Relaxed point defects in Y3Si6N11 (P4bm)

Each is one defect in a periodic cell, named by the atoms that it adds and removes. Nearby atoms may have rearranged, and its site needn't be the most stable one. Unless it was free, the lattice is the bulk crystal's, which may come from another functional.

One interstitial S atom (N44SSi24Y12), loosely relaxed in r2SCAN:
81
Lattice="0 0 9.7006 9.8995 0 0 0 9.8995 0" pbc="T T T"
Y 8.103 3.134 0.075
Y 1.811 6.714 0.059
Y 6.732 8.07 0.056
Si 6.131 1.158 0.333
Si 1.174 3.775 0.322
Si 8.716 6.133 0.333
Si 3.781 8.678 0.316
N 5.03 9.798 0.395
N 0.002 4.959 0.474
N 7.704 0.822 0.99
N 0.72 2.234 0.963
N 5.694 2.706 0.996
N 2.738 4.154 0.959
N 7.153 5.741 0.972
N 4.22 7.136 0.972
N 9.096 7.692 0.988
N 2.172 8.934 0.956
S 3.417 1.132 2.547
Si 7.827 0.785 2.707
Si 0.761 2.078 2.665
Si 5.818 2.965 2.709
Si 2.914 4.204 2.681
Si 7.028 5.715 2.691
Si 4.122 6.967 2.692
Si 9.05 7.856 2.702
Si 2.018 8.959 2.663
N 1.803 0.723 3.155
N 6.979 4.114 3.235
N 2.962 5.811 3.212
N 9.163 1.694 3.341
N 4.354 3.547 3.348
N 5.684 6.628 3.307
N 0.696 8.144 3.345
N 8.013 9.101 3.287
N 6.464 1.535 3.5
N 1.591 3.367 3.49
N 8.358 6.486 3.499
N 3.387 8.322 3.523
Y 8.122 3.126 4.939
Y 4.981 5.007 4.929
Y 1.806 6.745 4.926
Y 6.718 8.058 4.907
Y 9.872 9.868 4.907
Y 3.294 1.947 4.988
Si 6.146 1.156 5.175
Si 1.188 3.761 5.155
Si 8.715 6.119 5.164
Si 3.751 8.729 5.18
N 9.892 4.927 5.264
N 4.958 9.885 5.336
N 7.692 0.765 5.837
N 0.818 2.209 5.824
N 5.728 2.714 5.828
N 2.72 4.228 5.819
N 7.175 5.701 5.835
N 4.18 7.176 5.83
N 9.09 7.674 5.835
N 2.192 9.104 5.83
Si 0.787 2.055 7.539
Si 5.758 2.888 7.545
Si 2.88 4.186 7.534
Si 4.165 7.017 7.544
Si 2.047 9.088 7.547
Si 7.835 0.786 7.556
Si 7.024 5.727 7.553
Si 9.102 7.825 7.552
N 1.757 0.758 8.138
N 9.106 1.81 8.118
N 4.175 3.188 8.08
N 6.757 4.156 8.143
N 3.161 5.743 8.135
N 5.739 6.727 8.121
N 0.779 8.075 8.13
N 8.115 9.115 8.149
N 6.46 1.512 8.347
N 1.515 3.437 8.333
N 8.397 6.445 8.342
N 3.439 8.388 8.326
Y 3.159 1.846 9.637
Y 4.953 4.946 9.696
Y 9.891 9.874 9.687

One interstitial S atom (N44SSi24Y12, charge +2), loosely relaxed in r2SCAN:
81
Lattice="0 0 9.7006 9.8995 0 0 0 9.8995 0" pbc="T T T"
Y 8.091 3.147 0.025
Y 1.791 6.752 0.024
Y 6.753 8.086 0.058
Si 6.141 1.154 0.308
Si 1.167 3.773 0.301
Si 8.718 6.121 0.335
Si 3.788 8.701 0.31
N 5.023 9.818 0.421
N 9.89 4.939 0.481
N 0.771 2.199 0.929
N 2.739 4.17 0.93
N 7.708 0.8 0.969
N 5.71 2.713 0.965
N 7.155 5.719 0.98
N 4.147 7.135 0.97
N 9.132 7.68 0.98
N 2.228 9.128 0.965
Si 0.766 2.12 2.644
Si 2.818 4.176 2.644
Si 7.851 0.748 2.683
S 3.548 1.396 2.666
Si 5.778 2.872 2.672
Si 7 5.758 2.696
Si 4.191 6.989 2.684
Si 9.084 7.84 2.696
Si 2.069 9.062 2.673
N 1.979 0.888 3.235
N 4.053 2.966 3.234
N 9.175 1.687 3.299
N 6.63 4.192 3.304
N 3.247 5.667 3.299
N 5.755 6.782 3.3
N 0.748 8.213 3.307
N 8.052 9.08 3.292
N 1.406 3.532 3.385
N 6.494 1.515 3.477
N 8.417 6.423 3.482
N 3.425 8.347 3.479
Y 8.105 3.137 4.9
Y 4.954 4.977 4.908
Y 1.805 6.731 4.902
Y 6.766 8.077 4.939
Y 9.863 9.885 4.906
Si 6.142 1.163 5.148
Si 1.198 3.743 5.112
Si 3.78 8.703 5.149
Si 8.738 6.103 5.177
N 0.018 4.928 5.334
N 4.953 9.891 5.392
N 7.695 0.782 5.813
N 0.777 2.21 5.8
N 5.722 2.708 5.813
N 2.73 4.163 5.8
N 7.175 5.703 5.825
N 4.158 7.148 5.813
N 9.128 7.668 5.826
N 2.234 9.122 5.812
Y 3.265 1.676 5.912
Si 7.82 0.769 7.534
Si 0.743 2.091 7.518
Si 5.754 2.887 7.53
Si 2.848 4.199 7.519
Si 7.015 5.741 7.544
Si 4.17 7.019 7.534
Si 9.097 7.826 7.545
Si 2.055 9.087 7.528
N 1.882 0.837 7.97
N 4.103 3.062 7.97
N 9.11 1.758 8.129
N 6.698 4.174 8.141
N 3.18 5.731 8.131
N 5.741 6.755 8.121
N 0.766 8.145 8.138
N 8.085 9.099 8.125
N 6.455 1.511 8.326
N 1.478 3.462 8.308
N 8.402 6.438 8.34
N 3.428 8.383 8.328
Y 3.134 1.809 9.671
Y 4.949 4.978 9.692
Y 9.863 9.889 9.693

One interstitial S atom (N44SSi24Y12, charge -1, atomic moments summing to 0.7 μB), loosely relaxed in r2SCAN:
81
Lattice="0 0 9.7006 9.8995 0 0 0 9.8995 0" pbc="T T T"
Y 4.965 4.946 0.01
Y 0.006 9.87 0.007
Y 8.111 3.127 0.087
Y 1.817 6.73 0.089
Y 6.749 8.084 0.063
Si 6.153 1.164 0.326
Si 1.19 3.761 0.336
Si 8.726 6.123 0.343
Si 3.783 8.689 0.322
N 5.065 9.785 0.302
N 0.008 4.941 0.48
N 7.705 0.784 0.998
N 0.762 2.214 0.982
N 5.786 2.735 0.995
N 2.747 4.16 0.977
N 7.168 5.734 0.988
N 4.207 7.153 0.998
N 9.106 7.682 0.991
N 2.174 8.967 0.959
S 3.741 0.999 2.457
Si 7.84 0.811 2.718
Si 0.758 2.066 2.696
Si 5.804 2.951 2.722
Si 2.917 4.202 2.695
Si 7.028 5.734 2.708
Si 4.131 6.988 2.717
Si 9.101 7.851 2.708
Si 2.065 9.069 2.693
N 3.024 5.793 3.249
N 1.582 0.693 3.331
N 9.094 1.836 3.303
N 6.904 4.155 3.293
N 5.708 6.688 3.31
N 0.762 8.081 3.307
N 8.093 9.129 3.3
N 4.327 3.5 3.359
N 6.479 1.544 3.529
N 1.584 3.386 3.493
N 8.373 6.49 3.509
N 3.382 8.308 3.569
Y 3.212 1.864 4.81
Y 8.117 3.134 4.944
Y 4.979 4.997 4.906
Y 1.813 6.774 4.901
Y 6.748 8.085 4.91
Y 9.886 9.879 4.876
Si 6.144 1.167 5.2
Si 1.2 3.76 5.172
Si 8.73 6.123 5.177
Si 3.771 8.712 5.212
N 0.003 4.929 5.282
N 4.981 9.868 5.357
N 7.697 0.768 5.847
N 0.795 2.214 5.833
N 5.747 2.727 5.844
N 2.737 4.191 5.834
N 7.182 5.732 5.846
N 9.114 7.675 5.844
N 4.193 7.161 5.856
N 2.211 9.1 5.852
Si 0.796 2.049 7.545
Si 2.899 4.167 7.546
Si 7.852 0.789 7.561
Si 5.771 2.898 7.554
Si 7.026 5.738 7.562
Si 4.165 7.001 7.564
Si 9.11 7.827 7.56
Si 2.049 9.078 7.559
N 1.762 0.751 8.141
N 9.124 1.797 8.142
N 4.199 3.19 8.121
N 6.777 4.165 8.148
N 0.78 8.071 8.148
N 3.164 5.727 8.156
N 5.739 6.724 8.152
N 8.12 9.114 8.15
N 1.53 3.423 8.346
N 3.425 8.364 8.344
N 6.49 1.532 8.351
N 8.401 6.45 8.354
Y 3.149 1.825 9.667

One interstitial S atom (N44SSi24Y12, charge +1, atomic moments summing to 0.7 μB), loosely relaxed in r2SCAN:
81
Lattice="0 0 9.7006 9.8995 0 0 0 9.8995 0" pbc="T T T"
Y 8.099 3.133 0.04
Y 1.809 6.742 0.039
Y 6.753 8.087 0.017
Y 3.157 1.782 0.159
Si 6.141 1.155 0.295
Si 1.16 3.781 0.287
Si 8.712 6.128 0.318
Si 3.786 8.7 0.295
N 4.969 9.872 0.422
N 9.888 4.954 0.48
N 0.754 2.217 0.921
N 5.744 2.721 0.935
N 2.724 4.187 0.921
N 2.221 9.101 0.935
N 7.691 0.761 0.958
N 7.148 5.736 0.962
N 4.179 7.149 0.959
N 9.101 7.692 0.962
Si 0.706 2.112 2.637
Si 5.805 2.912 2.644
Si 2.828 4.235 2.637
Si 2.028 9.036 2.644
Si 7.821 0.772 2.681
Si 7.014 5.74 2.685
Si 4.168 7.02 2.681
Si 9.1 7.825 2.684
N 1.632 0.724 3.193
S 3.405 1.542 3.163
N 4.215 3.305 3.192
N 9.063 1.82 3.264
N 6.782 4.158 3.273
N 3.122 5.775 3.266
N 5.728 6.724 3.291
N 0.784 8.054 3.271
N 8.117 9.111 3.291
N 1.443 3.497 3.379
N 6.415 1.485 3.451
N 8.394 6.446 3.478
N 3.454 8.424 3.453
Y 0.007 0.014 4.837
Y 4.926 4.934 4.839
Y 8.113 3.155 4.918
Y 1.786 6.728 4.916
Y 6.789 8.052 4.916
Si 6.14 1.146 5.14
Si 1.232 3.708 5.105
Si 3.796 8.701 5.141
Si 8.754 6.086 5.156
N 0.036 4.905 5.301
N 5.044 9.798 5.462
N 7.717 0.826 5.794
N 0.806 2.187 5.814
N 5.672 2.675 5.823
N 2.754 4.133 5.815
N 7.193 5.683 5.808
N 4.117 7.124 5.794
N 9.158 7.648 5.808
N 2.266 9.169 5.823
Y 3.313 1.627 6.023
Si 7.841 0.773 7.51
Si 0.764 2.081 7.535
Si 5.746 2.872 7.54
Si 2.859 4.176 7.535
Si 7.02 5.728 7.522
Si 4.168 7 7.51
Si 9.113 7.82 7.522
Si 2.068 9.094 7.54
N 1.905 0.837 8.042
N 4.103 3.035 8.042
N 9.126 1.747 8.137
N 6.708 4.161 8.126
N 3.193 5.715 8.137
N 5.746 6.745 8.088
N 0.779 8.133 8.127
N 8.096 9.094 8.088
N 6.472 1.496 8.314
N 1.458 3.483 8.296
N 8.402 6.438 8.322
N 3.444 8.368 8.314
Y 4.959 4.968 9.687
Y 9.873 9.881 9.689

One interstitial Cu atom (CuN44Si24Y12, charge +1), loosely relaxed in r2SCAN:
81
Lattice="0 0 9.7006 9.8995 0 0 0 9.8995 0" pbc="T T T"
Y 3.135 1.821 0.012
Y 6.788 8.06 0.014
Y 8.124 3.154 0.067
Y 1.804 6.731 0.063
Si 6.154 1.188 0.302
Si 1.188 3.77 0.317
Si 8.736 6.117 0.319
Si 3.77 8.702 0.303
N 0.011 4.943 0.465
N 4.953 0.004 0.577
N 7.702 0.771 0.953
N 0.778 2.216 0.964
N 5.753 2.74 0.954
N 2.741 4.182 0.965
N 7.183 5.705 0.969
N 4.191 7.155 0.954
N 9.15 7.669 0.967
N 2.218 9.104 0.954
Cu 4.956 9.898 2.61
Si 7.857 0.772 2.673
Si 0.765 2.074 2.684
Si 5.745 2.888 2.673
Si 2.882 4.193 2.686
Si 7.044 5.693 2.69
Si 4.187 7.001 2.674
Si 9.163 7.81 2.688
Si 2.067 9.111 2.673
N 1.764 0.781 3.269
N 9.078 1.826 3.289
N 4.174 3.19 3.266
N 6.793 4.108 3.298
N 3.135 5.779 3.289
N 5.754 6.697 3.272
N 0.849 8.059 3.294
N 8.16 9.102 3.268
N 6.334 1.364 3.41
N 3.591 8.523 3.411
N 1.509 3.447 3.479
N 8.42 6.436 3.479
Y 4.963 4.945 4.83
Y 0.009 9.891 4.829
Y 3.139 1.822 4.885
Y 6.793 8.068 4.891
Y 8.142 3.165 4.997
Y 1.787 6.715 4.997
Si 6.135 1.163 5.195
Si 1.191 3.765 5.168
Si 8.737 6.118 5.168
Si 3.793 8.723 5.196
N 0.013 4.94 5.359
N 4.968 9.889 5.42
N 7.706 0.787 5.801
N 0.787 2.211 5.811
N 5.757 2.734 5.8
N 2.744 4.17 5.813
N 7.184 5.713 5.814
N 4.167 7.151 5.801
N 9.142 7.671 5.813
N 2.221 9.1 5.801
Si 7.849 0.78 7.527
Si 0.79 2.06 7.532
Si 5.751 2.875 7.526
Si 2.896 4.165 7.534
Si 7.029 5.719 7.534
Si 4.173 7.008 7.527
Si 9.135 7.824 7.533
Si 2.076 9.103 7.527
N 1.79 0.776 8.113
N 9.11 1.804 8.115
N 4.179 3.163 8.111
N 6.774 4.137 8.114
N 3.153 5.746 8.116
N 5.746 6.721 8.112
N 0.815 8.08 8.117
N 8.133 9.106 8.113
N 6.435 1.463 8.309
N 1.523 3.432 8.332
N 8.4 6.453 8.333
N 3.489 8.42 8.311
Y 4.964 4.942 9.668
Y 0.011 9.891 9.671

One interstitial Cu atom (CuN44Si24Y12, charge +3), loosely relaxed in r2SCAN:
81
Lattice="0 0 9.7006 9.8995 0 0 0 9.8995 0" pbc="T T T"
Y 3.112 1.861 0.017
Y 6.821 8.048 0.011
Y 8.142 3.182 0.092
Y 1.789 6.725 0.092
Si 1.181 3.788 0.338
Si 8.748 6.12 0.334
Si 6.156 1.191 0.362
Si 3.777 8.712 0.365
N 0.015 4.954 0.522
N 7.731 0.806 0.947
N 5.747 2.761 0.946
N 4.167 7.137 0.948
N 2.207 9.122 0.947
N 4.978 9.89 0.882
N 0.765 2.229 0.976
N 2.738 4.204 0.977
N 7.19 5.702 0.972
N 9.168 7.676 0.972
Si 7.914 0.785 2.651
Si 0.759 2.089 2.695
Si 5.742 2.947 2.651
Si 2.878 4.211 2.697
Si 7.051 5.694 2.692
Si 4.185 6.955 2.652
Si 9.175 7.816 2.692
Si 2.021 9.126 2.651
Cu 4.971 9.896 2.942
N 1.762 0.789 3.271
N 6.352 1.387 3.346
N 9.075 1.847 3.332
N 4.179 3.207 3.269
N 6.808 4.108 3.326
N 3.124 5.794 3.333
N 5.75 6.697 3.267
N 0.861 8.059 3.328
N 3.58 8.518 3.347
N 8.171 9.117 3.262
N 1.524 3.443 3.497
N 8.406 6.463 3.495
Y 0.018 0.005 4.854
Y 3.092 1.881 4.897
Y 4.962 4.951 4.855
Y 6.844 8.032 4.888
N 4.972 9.897 4.894
Si 6.172 1.206 5.143
Y 8.181 3.217 5.095
Y 1.749 6.684 5.094
Si 3.762 8.698 5.144
Si 1.188 3.779 5.174
Si 8.745 6.123 5.171
N 0.016 4.95 5.358
N 7.645 0.721 5.82
N 0.751 2.239 5.821
N 5.674 2.675 5.819
N 2.726 4.219 5.822
N 7.203 5.688 5.817
N 4.242 7.223 5.82
N 9.178 7.664 5.818
N 2.292 9.194 5.819
Si 0.755 2.094 7.545
Si 2.872 4.212 7.546
Si 7.056 5.692 7.541
Si 9.176 7.812 7.542
Si 7.812 0.754 7.556
Si 5.713 2.847 7.555
Si 4.213 7.056 7.556
Si 2.12 9.153 7.556
N 1.766 0.815 8.126
N 9.057 1.824 8.098
N 4.151 3.2 8.121
N 6.782 4.095 8.094
N 3.148 5.808 8.101
N 5.777 6.705 8.121
N 0.875 8.082 8.094
N 8.164 9.091 8.122
N 6.34 1.376 8.332
N 1.497 3.468 8.344
N 8.432 6.435 8.338
N 3.587 8.524 8.336
Y 0.016 0.005 9.661
Y 4.961 4.95 9.66

One interstitial Cu atom (CuN44Si24Y12, charge -1), loosely relaxed in r2SCAN:
81
Lattice="0 0 9.7006 9.8995 0 0 0 9.8995 0" pbc="T T T"
Y 6.762 8.081 0.04
Y 3.139 1.804 0.127
Y 8.101 3.144 0.088
Y 1.797 6.738 0.089
Si 6.146 1.179 0.313
Si 1.164 3.776 0.313
Si 8.708 6.133 0.335
Si 3.762 8.697 0.314
N 9.883 4.952 0.483
N 5.035 9.807 0.469
N 7.69 0.786 0.98
N 0.742 2.233 0.971
N 5.766 2.75 0.954
N 2.706 4.204 0.97
N 7.148 5.741 0.978
N 4.158 7.153 0.98
N 9.104 7.69 0.979
N 2.19 9.073 0.958
Cu 4.407 0.544 2.434
Si 7.822 0.821 2.702
Si 0.698 2.081 2.685
Si 5.727 2.917 2.684
Si 2.857 4.249 2.683
Si 6.996 5.723 2.701
Si 4.117 7.017 2.703
Si 9.114 7.843 2.701
Si 2.023 9.112 2.687
N 1.487 0.699 3.299
N 9.016 1.914 3.271
N 4.246 3.469 3.293
N 6.818 4.14 3.28
N 3.012 5.832 3.269
N 5.691 6.705 3.291
N 0.794 8.032 3.287
N 8.125 9.145 3.289
N 6.392 1.482 3.485
N 1.543 3.4 3.479
N 8.352 6.486 3.494
N 3.459 8.449 3.486
Y 3.182 1.765 4.518
Y 9.875 0.011 4.871
Y 4.929 4.965 4.875
Y 6.753 8.083 4.893
Y 8.094 3.168 4.967
Y 1.771 6.749 4.967
Si 6.126 1.168 5.204
Si 1.194 3.748 5.179
Si 8.719 6.122 5.163
Si 3.773 8.719 5.205
N 0.002 4.942 5.275
N 5.029 9.814 5.382
N 7.695 0.8 5.831
N 0.728 2.225 5.831
N 5.73 2.73 5.832
N 2.718 4.213 5.83
N 7.172 5.72 5.83
N 4.146 7.15 5.83
N 9.118 7.67 5.83
N 2.211 9.11 5.832
Si 7.841 0.794 7.547
Si 0.782 2.058 7.543
Si 5.728 2.886 7.549
Si 2.882 4.159 7.544
Si 7.013 5.727 7.546
Si 4.148 7.001 7.546
Si 9.114 7.827 7.547
Si 2.054 9.112 7.549
N 6.759 4.151 8.131
N 5.727 6.727 8.126
N 0.79 8.079 8.132
N 8.115 9.113 8.127
N 1.76 0.772 8.157
N 9.104 1.799 8.153
N 4.169 3.182 8.156
N 3.144 5.736 8.151
N 6.441 1.491 8.327
N 1.491 3.449 8.33
N 8.387 6.454 8.343
N 3.447 8.398 8.33
Y 4.943 4.939 9.693
Y 0.001 9.895 9.69

One interstitial Cu atom (CuN44Si24Y12, atomic moments summing to 0.6 μB), loosely relaxed in r2SCAN:
81
Lattice="0 0 9.7006 9.8995 0 0 0 9.8995 0" pbc="T T T"
Y 6.757 8.087 0.027
Y 3.131 1.812 0.104
Y 8.096 3.157 0.077
Y 1.784 6.744 0.076
Si 6.135 1.19 0.312
Si 1.158 3.783 0.316
Si 8.706 6.135 0.327
Si 3.752 8.708 0.312
N 9.881 4.959 0.474
N 4.981 9.861 0.544
N 7.682 0.786 0.969
N 0.734 2.239 0.973
N 5.739 2.75 0.959
N 2.702 4.21 0.973
N 7.15 5.731 0.974
N 4.156 7.16 0.968
N 9.111 7.69 0.975
N 2.19 9.102 0.959
Cu 4.656 0.284 2.577
Si 7.815 0.801 2.69
Si 0.698 2.092 2.688
Si 5.724 2.92 2.681
Si 2.847 4.245 2.688
Si 7.007 5.715 2.697
Si 4.139 7.025 2.69
Si 9.125 7.833 2.697
Si 2.022 9.116 2.681
N 1.589 0.747 3.28
N 9.014 1.884 3.291
N 4.194 3.354 3.278
N 6.795 4.13 3.296
N 3.055 5.828 3.292
N 5.707 6.705 3.283
N 0.81 8.047 3.296
N 8.134 9.132 3.283
N 6.32 1.417 3.436
N 3.524 8.519 3.436
N 1.506 3.435 3.484
N 8.377 6.464 3.486
Y 3.141 1.801 4.681
Y 9.877 0.015 4.847
Y 4.925 4.963 4.846
Y 6.757 8.082 4.889
Y 8.098 3.182 5.004
Y 1.76 6.742 5.002
Si 6.116 1.164 5.201
Si 1.178 3.764 5.18
Si 8.713 6.128 5.168
Si 3.778 8.726 5.202
N 9.894 4.95 5.329
N 5.032 9.809 5.426
N 7.695 0.823 5.816
N 0.752 2.221 5.824
N 5.709 2.727 5.817
N 2.722 4.189 5.823
N 7.163 5.721 5.82
N 4.122 7.147 5.816
N 9.118 7.678 5.821
N 2.215 9.132 5.816
Si 7.833 0.799 7.537
Si 0.778 2.064 7.543
Si 5.718 2.882 7.54
Si 2.876 4.164 7.543
Si 7.006 5.729 7.538
Si 4.143 7.009 7.537
Si 9.112 7.835 7.539
Si 2.058 9.123 7.54
N 1.766 0.784 8.148
N 9.096 1.81 8.138
N 4.157 3.176 8.147
N 6.751 4.147 8.116
N 3.132 5.744 8.137
N 5.72 6.728 8.118
N 0.794 8.089 8.117
N 8.111 9.12 8.116
N 6.424 1.482 8.321
N 1.492 3.449 8.334
N 8.377 6.464 8.338
N 3.457 8.416 8.323
Y 9.893 0.002 9.68
Y 4.937 4.946 9.682

One interstitial Cu atom (CuN44Si24Y12, charge +2, atomic moments summing to 0.9 μB), loosely relaxed in r2SCAN:
81
Lattice="0 0 9.7006 9.8995 0 0 0 9.8995 0" pbc="T T T"
Y 3.119 1.837 0.011
Y 6.805 8.049 0.011
Y 8.132 3.161 0.079
Y 1.796 6.725 0.078
Si 6.15 1.18 0.339
Si 1.184 3.772 0.325
Si 8.743 6.113 0.325
Si 3.776 8.705 0.339
N 0.015 4.943 0.501
N 4.962 9.894 0.788
N 7.72 0.787 0.943
N 5.757 2.75 0.943
N 4.171 7.135 0.943
N 2.205 9.099 0.943
N 0.777 2.213 0.965
N 2.743 4.178 0.964
N 7.184 5.706 0.964
N 9.147 7.673 0.963
Si 7.895 0.787 2.654
Si 0.774 2.068 2.684
Si 5.756 2.926 2.654
Si 2.888 4.182 2.683
Si 7.039 5.704 2.684
Si 4.17 6.96 2.654
Si 9.152 7.817 2.683
Si 2.03 9.098 2.654
Cu 4.96 9.895 2.901
N 1.772 0.769 3.261
N 9.092 1.832 3.304
N 4.185 3.182 3.26
N 6.802 4.122 3.304
N 3.126 5.763 3.305
N 5.741 6.703 3.262
N 0.834 8.052 3.304
N 8.154 9.115 3.261
N 6.379 1.409 3.367
N 3.547 8.476 3.367
N 1.53 3.427 3.486
N 8.397 6.459 3.486
Y 4.964 4.944 4.837
Y 0.015 9.892 4.838
Y 3.106 1.85 4.886
Y 6.821 8.035 4.886
Y 8.162 3.193 5.022
Y 1.765 6.694 5.021
N 4.963 9.892 5.008
Si 6.161 1.192 5.144
Si 3.763 8.693 5.145
Si 1.189 3.767 5.164
Si 8.738 6.117 5.164
N 0.015 4.944 5.332
N 7.666 0.743 5.809
N 0.761 2.225 5.813
N 5.712 2.696 5.809
N 2.732 4.194 5.813
N 7.195 5.689 5.813
N 4.215 7.189 5.809
N 9.164 7.661 5.813
N 2.259 9.144 5.809
Si 7.822 0.758 7.54
Si 0.765 2.075 7.535
Si 5.727 2.852 7.54
Si 2.88 4.192 7.535
Si 7.046 5.693 7.535
Si 4.199 7.033 7.54
Si 9.161 7.81 7.535
Si 2.103 9.127 7.54
N 1.776 0.795 8.114
N 9.075 1.806 8.105
N 4.159 3.18 8.113
N 6.777 4.104 8.106
N 3.15 5.78 8.105
N 5.766 6.705 8.113
N 0.85 8.078 8.105
N 8.149 9.089 8.113
N 6.367 1.397 8.316
N 1.504 3.451 8.331
N 8.422 6.433 8.332
N 3.557 8.486 8.318
Y 4.963 4.943 9.658
Y 0.014 9.892 9.657

One interstitial Ni atom (N44NiSi24Y12, charge +2), relaxed in r2SCAN:
81
Lattice="0 0 9.7006 9.8995 0 0 0 9.8995 0" pbc="T T T"
Y 3.088 1.855 0.043
Y 6.778 8.064 0.041
Y 8.1 3.177 0.104
Y 1.773 6.75 0.102
Si 1.153 3.796 0.34
Si 8.719 6.129 0.34
Si 6.113 1.19 0.383
Si 3.757 8.733 0.379
N 9.897 4.975 0.524
N 4.935 0.011 0.899
N 7.697 0.806 0.96
N 0.731 2.242 0.981
N 5.728 2.773 0.96
N 2.712 4.201 0.98
N 7.164 5.707 0.981
N 4.147 7.152 0.959
N 9.124 7.689 0.98
N 2.176 9.124 0.958
Si 7.863 0.801 2.67
Si 0.72 2.098 2.701
Si 5.723 2.939 2.67
Si 2.851 4.224 2.7
Si 7.021 5.696 2.701
Si 4.149 6.983 2.668
Si 9.148 7.828 2.699
Si 2.006 9.125 2.667
Ni 4.935 0.008 3.019
N 1.705 0.788 3.274
N 9.036 1.873 3.33
N 4.159 3.237 3.274
N 6.791 4.114 3.331
N 3.079 5.807 3.326
N 5.713 6.685 3.274
N 0.832 8.052 3.324
N 8.165 9.137 3.274
N 6.313 1.39 3.363
N 3.554 8.531 3.362
N 1.499 3.448 3.503
N 8.372 6.476 3.502
N 4.935 0.009 4.95
Y 9.884 0.013 4.853
Y 3.083 1.867 4.852
Y 4.935 4.96 4.853
Y 6.792 8.061 4.852
Y 8.14 3.217 5.083
Y 1.727 6.703 5.072
Si 6.134 1.21 5.157
Si 1.161 3.785 5.183
Si 8.709 6.138 5.183
Si 3.734 8.709 5.156
N 9.883 4.96 5.358
N 7.624 0.745 5.831
N 0.728 2.244 5.828
N 5.667 2.699 5.831
N 2.702 4.22 5.829
N 7.168 5.704 5.828
N 4.196 7.218 5.83
N 9.142 7.679 5.828
N 2.244 9.177 5.829
Si 7.782 0.767 7.565
Si 0.732 2.095 7.551
Si 5.689 2.858 7.565
Si 2.85 4.213 7.552
Si 7.019 5.707 7.551
Si 4.178 7.061 7.565
Si 9.137 7.827 7.552
Si 2.086 9.155 7.564
N 1.741 0.819 8.138
N 9.035 1.828 8.113
N 4.126 3.202 8.139
N 6.75 4.111 8.113
N 3.119 5.807 8.115
N 5.742 6.715 8.138
N 0.832 8.096 8.114
N 8.126 9.103 8.139
N 6.319 1.396 8.349
N 1.47 3.474 8.347
N 8.398 6.447 8.346
N 3.549 8.524 8.346
Y 9.883 0.012 9.675
Y 4.933 4.959 9.675

One interstitial Ni atom (N44NiSi24Y12), loosely relaxed in r2SCAN:
81
Lattice="0 0 9.7006 9.8995 0 0 0 9.8995 0" pbc="T T T"
Y 3.151 1.801 0.053
Y 8.113 3.152 0.058
Y 1.801 6.741 0.056
Y 6.767 8.087 0.057
Si 1.191 3.771 0.326
Si 8.736 6.126 0.324
Si 3.757 8.693 0.312
Si 6.157 1.19 0.391
N 0.021 4.956 0.468
N 4.956 9.872 0.473
N 7.765 0.829 0.961
N 0.781 2.222 0.982
N 5.779 2.794 0.963
N 2.741 4.183 0.979
N 7.188 5.715 0.981
N 4.161 7.143 0.966
N 9.151 7.676 0.977
N 2.213 9.115 0.966
Ni 5.166 0.185 2.38
Si 7.853 0.785 2.688
Si 0.761 2.081 2.701
Si 5.746 2.889 2.69
Si 2.885 4.204 2.697
Si 7.044 5.695 2.699
Si 4.179 7.02 2.688
Si 9.171 7.82 2.694
Si 2.086 9.119 2.689
N 1.752 0.784 3.281
N 9.081 1.838 3.318
N 4.183 3.222 3.284
N 6.804 4.115 3.316
N 3.13 5.784 3.302
N 5.746 6.686 3.275
N 0.851 8.065 3.298
N 8.189 9.12 3.278
N 3.566 8.5 3.443
N 6.359 1.395 3.461
N 1.512 3.455 3.489
N 8.415 6.452 3.491
Y 0.013 0.002 4.841
Y 3.157 1.814 4.85
Y 4.964 4.95 4.839
Y 6.774 8.097 4.836
Y 8.13 3.164 5.01
Y 1.803 6.738 4.978
Si 6.128 1.17 5.226
Si 1.196 3.771 5.181
Si 8.732 6.133 5.184
Si 3.791 8.731 5.196
N 0.013 4.951 5.36
N 4.944 0.014 5.452
N 7.698 0.786 5.834
N 0.793 2.216 5.822
N 5.762 2.744 5.835
N 2.753 4.163 5.825
N 7.175 5.733 5.822
N 4.172 7.159 5.813
N 9.123 7.691 5.825
N 2.214 9.099 5.813
Si 0.802 2.058 7.541
Si 2.902 4.153 7.545
Si 7.021 5.741 7.543
Si 4.169 7.007 7.536
Si 9.115 7.84 7.546
Si 2.066 9.104 7.535
Si 7.841 0.79 7.561
Si 5.754 2.881 7.562
N 1.8 0.778 8.129
N 9.123 1.803 8.121
N 4.179 3.158 8.142
N 6.763 4.164 8.124
N 3.158 5.734 8.122
N 5.74 6.737 8.134
N 0.795 8.094 8.124
N 8.12 9.116 8.147
N 1.522 3.434 8.341
N 8.4 6.458 8.339
N 3.45 8.389 8.323
N 6.463 1.501 8.369
Y 0.015 0.003 9.688
Y 4.964 4.949 9.692
